Relaxed structures from a DFT study of these cases:
- the sublimation Cu3(C5ClF6N2)3(s) → Cu3(C5ClF6N2)3(g) (C5ClF6N2 has SMILES FC(F)(F)c1n[n-]c(C(F)(F)F)c1Cl); molecular crystal, 2 formula units per primitive cell, an ordered model of a disordered crystal
- the sublimation 1/3 Cu3(C5ClF6N2)3(s) → CuC5ClF6N2(g) (C5ClF6N2 has SMILES FC(F)(F)c1n[n-]c(C(F)(F)F)c1Cl); molecular crystal, 2 formula units per primitive cell, an ordered model of a disordered crystal
- solid Cu3(C5ClF6N2)3 (C5ClF6N2 has SMILES FC(F)(F)c1n[n-]c(C(F)(F)F)c1Cl); molecular crystal, 2 formula units per primitive cell, an ordered model of a disordered crystal
- gaseous Cu3(C5ClF6N2)3 (C5ClF6N2 has SMILES FC(F)(F)c1n[n-]c(C(F)(F)F)c1Cl); 2 formula units per primitive cell, an ordered model of a disordered crystal
- gaseous CuC5ClF6N2, the monomer of Cu3(C5ClF6N2)3 (C5ClF6N2 has SMILES FC(F)(F)c1n[n-]c(C(F)(F)F)c1Cl); 2 formula units per primitive cell, an ordered model of a disordered crystal

They can include metastable forms, forms that only their symmetry keeps from distorting, and reference structures, such as a clean host or a free molecule. Many lattices were held, and may come from another functional.

The crystal (Cu3(C5ClF6N2)3), relaxed in rev-vdW-DF2 with the lattice free:
{"group": "P-1", "cell": {"a": 7.213, "b": 13.653, "c": 14.416, "alpha": 66.7, "beta": 78.32, "gamma": 74.72}, "sites": [["C", "2i", 0.0402, 0.0445, 0.146], ["C", "2i", 0.0616, 0.6623, 0.1233], ["C", "2i", 0.1027, 0.146, 0.1316], ["C", "2i", 0.106, 0.3733, 0.4389], ["C", "2i", 0.1184, 0.3617, 0.8078], ["C", "2i", 0.2245, 0.1868, 0.414], ["C", "2i", 0.2459, 0.2897, 0.4037], ["C", "2i", 0.2536, 0.2799, 0.0977], ["C", "2i", 0.2558, 0.2985, 0.7595], ["C", "2i", 0.2692, 0.1853, 0.0782], ["C", "2i", 0.3897, 0.3559, 0.0612], ["C", "2i", 0.3905, 0.3641, 0.7042], ["C", "2i", 0.4021, 0.1418, 0.3716], ["C", "2i", 0.4291, 0.6611, 0.3613], ["C", "2i", 0.4665, 0.0333, 0.3608], ["Cl", "2i", 0.0265, 0.1298, 0.4658], ["Cl", "2i", 0.2618, 0.171, 0.7655], ["Cl", "2i", 0.4535, 0.1312, 0.0071], ["Cu", "2i", 0.0422, 0.5823, 0.8106], ["Cu", "2i", 0.2383, 0.7881, 0.7383], ["Cu", "2i", 0.4554, 0.5781, 0.6787], ["F", "2i", 0.0587, 0.7707, 0.0798], ["F", "2i", 0.074, 0.966, 0.2394], ["F", "2i", 0.0795, 0.6347, 0.5579], ["F", "2i", 0.0851, 0.623, 0.0465], ["F", "2i", 0.1241, 0.4764, 0.3755], ["F", "2i", 0.1306, 0.3635, 0.5339], ["F", "2i", 0.133, 0.0013, 0.075], ["F", "2i", 0.1546, 0.9357, 0.8594], ["F", "2i", 0.2251, 0.6146, 0.172], ["F", "2i", 0.2813, 0.7285, 0.3061], ["F", "2i", 0.3377, 0.0018, 0.6398], ["F", "2i", 0.3621, 0.4165, 0.1209], ["F", "2i", 0.3668, 0.568, 0.4242], ["F", "2i", 0.3691, 0.428, 0.9638], ["F", "2i", 0.3832, 0.9557, 0.4384], ["F", "2i", 0.4206, 0.035, 0.2726], ["F", "2i", 0.4227, 0.6987, 0.9378], ["F", "2i", 0.4568, 0.7112, 0.4213], ["N", "2i", 0.0045, 0.7863, 0.8207], ["N", "2i", 0.0871, 0.2965, 0.1578], ["N", "2i", 0.1689, 0.4588, 0.7821], ["N", "2i", 0.3364, 0.46, 0.7192], ["N", "2i", 0.4251, 0.3048, 0.3577], ["N", "2i", 0.4795, 0.7858, 0.6626]]}

A free molecule (15 C, 3 Cl, 3 Cu, 18 F and 6 N atoms), relaxed in rev-vdW-DF2:
45
pbc="F F F"
F -2.086 0.789 5.006
F -2.124 2.247 3.361
F -4.005 1.492 4.209
F 2.42 3.642 4.123
F 0.747 2.229 3.922
F 0.51 4.319 3.283
F -4.118 -3.915 2.022
F -4.661 -2.831 0.193
F -2.666 -3.732 0.382
F 3.194 2.372 -2.319
F 4.136 4.145 -1.425
F 4.948 2.149 -1.013
F -2.095 -3.361 -4.476
F -1.4 -4.574 -2.786
F -2.652 -2.804 -2.424
F 3.531 -1.827 -4.56
F 2.685 0.194 -4.681
F 3.624 -0.49 -2.817
Cl -4.902 -1.471 3.785
Cl 3.97 4.699 1.642
Cl 0.897 -3.207 -5.426
Cu -0.284 0.947 1.551
Cu -1.133 -1.4 -0.453
Cu 1.44 0.424 -1.102
C -3.591 -1.087 2.775
C 2.909 3.447 1.198
C 0.673 -2.356 -3.973
C -2.743 0.024 2.86
C 1.867 2.898 1.954
C -3.116 -1.808 1.673
C 2.884 2.735 -0.006
C -0.417 -2.438 -3.098
C 1.528 -1.419 -3.38
N -1.818 -0.041 1.872
N 1.258 1.924 1.236
N -2.056 -1.158 1.134
N 1.891 1.814 0.037
N -0.215 -1.607 -2.048
N 0.972 -0.97 -2.229
C -2.743 1.134 3.859
C 1.391 3.274 3.318
C -3.642 -3.07 1.072
C 3.79 2.854 -1.188
C -1.638 -3.294 -3.199
C 2.84 -0.891 -3.863

A free molecule (15 C, 3 Cl, 3 Cu, 18 F and 6 N atoms), relaxed in rev-vdW-DF2:
45
pbc="F F F"
F -4.741 1.048 -3.431
F -3.624 2.044 -1.821
F -3.121 2.44 -3.923
F -1.345 5.774 0.249
F -3.13 4.516 0.443
F -1.629 4.056 -1.093
F -1.746 -3.682 -4.218
F -0.143 -2.541 -5.184
F 0.138 -3.316 -3.145
F 1.324 1.269 4.197
F 1.599 3.431 4.482
F -0.22 2.454 5.219
F 2.804 -2.812 -2.177
F 4.432 -3.789 -1.071
F 2.493 -4.793 -1.273
F 2.501 -3.238 4.41
F 3.299 -1.214 4.117
F 1.125 -1.538 4.184
Cl -3.34 -1.058 -5.309
Cl -0.759 5.36 3.311
Cl 4.152 -4.336 2.02
Cu -1.15 1.283 -0.618
Cu 0.501 -1.378 -1.132
Cu 0.619 0.077 1.742
C -2.413 -0.743 -3.92
C -0.597 3.908 2.444
C 3.022 -3.182 1.491
C -2.533 0.325 -3.025
C -1.053 3.615 1.154
C -1.339 -1.494 -3.432
C 0.011 2.727 2.88
C 2.629 -2.919 0.174
C 2.279 -2.284 2.265
N -1.574 0.22 -2.073
N -0.748 2.329 0.855
N -0.84 -0.899 -2.322
N -0.091 1.783 1.914
N 1.703 -1.931 0.168
N 1.499 -1.53 1.453
C -3.504 1.46 -3.051
C -1.788 4.491 0.193
C -0.773 -2.756 -3.994
C 0.678 2.471 4.191
C 3.089 -3.579 -1.084
C 2.302 -2.072 3.742

A free molecule (5 C, 1 Cl, 1 Cu, 6 F and 2 N atoms), relaxed in rev-vdW-DF2:
15
pbc="F F F"
F -0.52 -1.923 -2.665
F -0.916 -3.102 -0.858
F -2.505 -1.853 -1.723
F 2.35 2.104 0.379
F 0.92 2.529 1.996
F 2.238 0.769 2.109
Cl 2.016 -1.326 -0.491
Cu -1.702 2.479 1.328
N -1.599 0.168 -0.175
C 0.58 -0.462 -0.181
C -0.727 -0.752 -0.618
C 0.44 0.706 0.565
N -0.883 1.052 0.542
C -1.176 -1.897 -1.461
C 1.483 1.509 1.252

A free molecule (5 C, 1 Cl, 1 Cu, 6 F and 2 N atoms), relaxed in rev-vdW-DF2:
15
pbc="F F F"
F -1.176 1.383 -2.796
F -2.654 1.995 -1.287
F -0.683 2.966 -1.359
F 2.63 -0.754 1.598
F 1.163 -2.303 2.139
F 2.138 -2.333 0.166
Cl 1.879 0.705 -1.422
Cu -1.463 -1.717 2.394
N -1.569 0.154 0.369
C 0.534 0.263 -0.473
C -0.787 0.744 -0.55
C 0.5 -0.666 0.563
N -0.781 -0.702 1.042
C -1.334 1.766 -1.488
C 1.602 -1.5 1.103
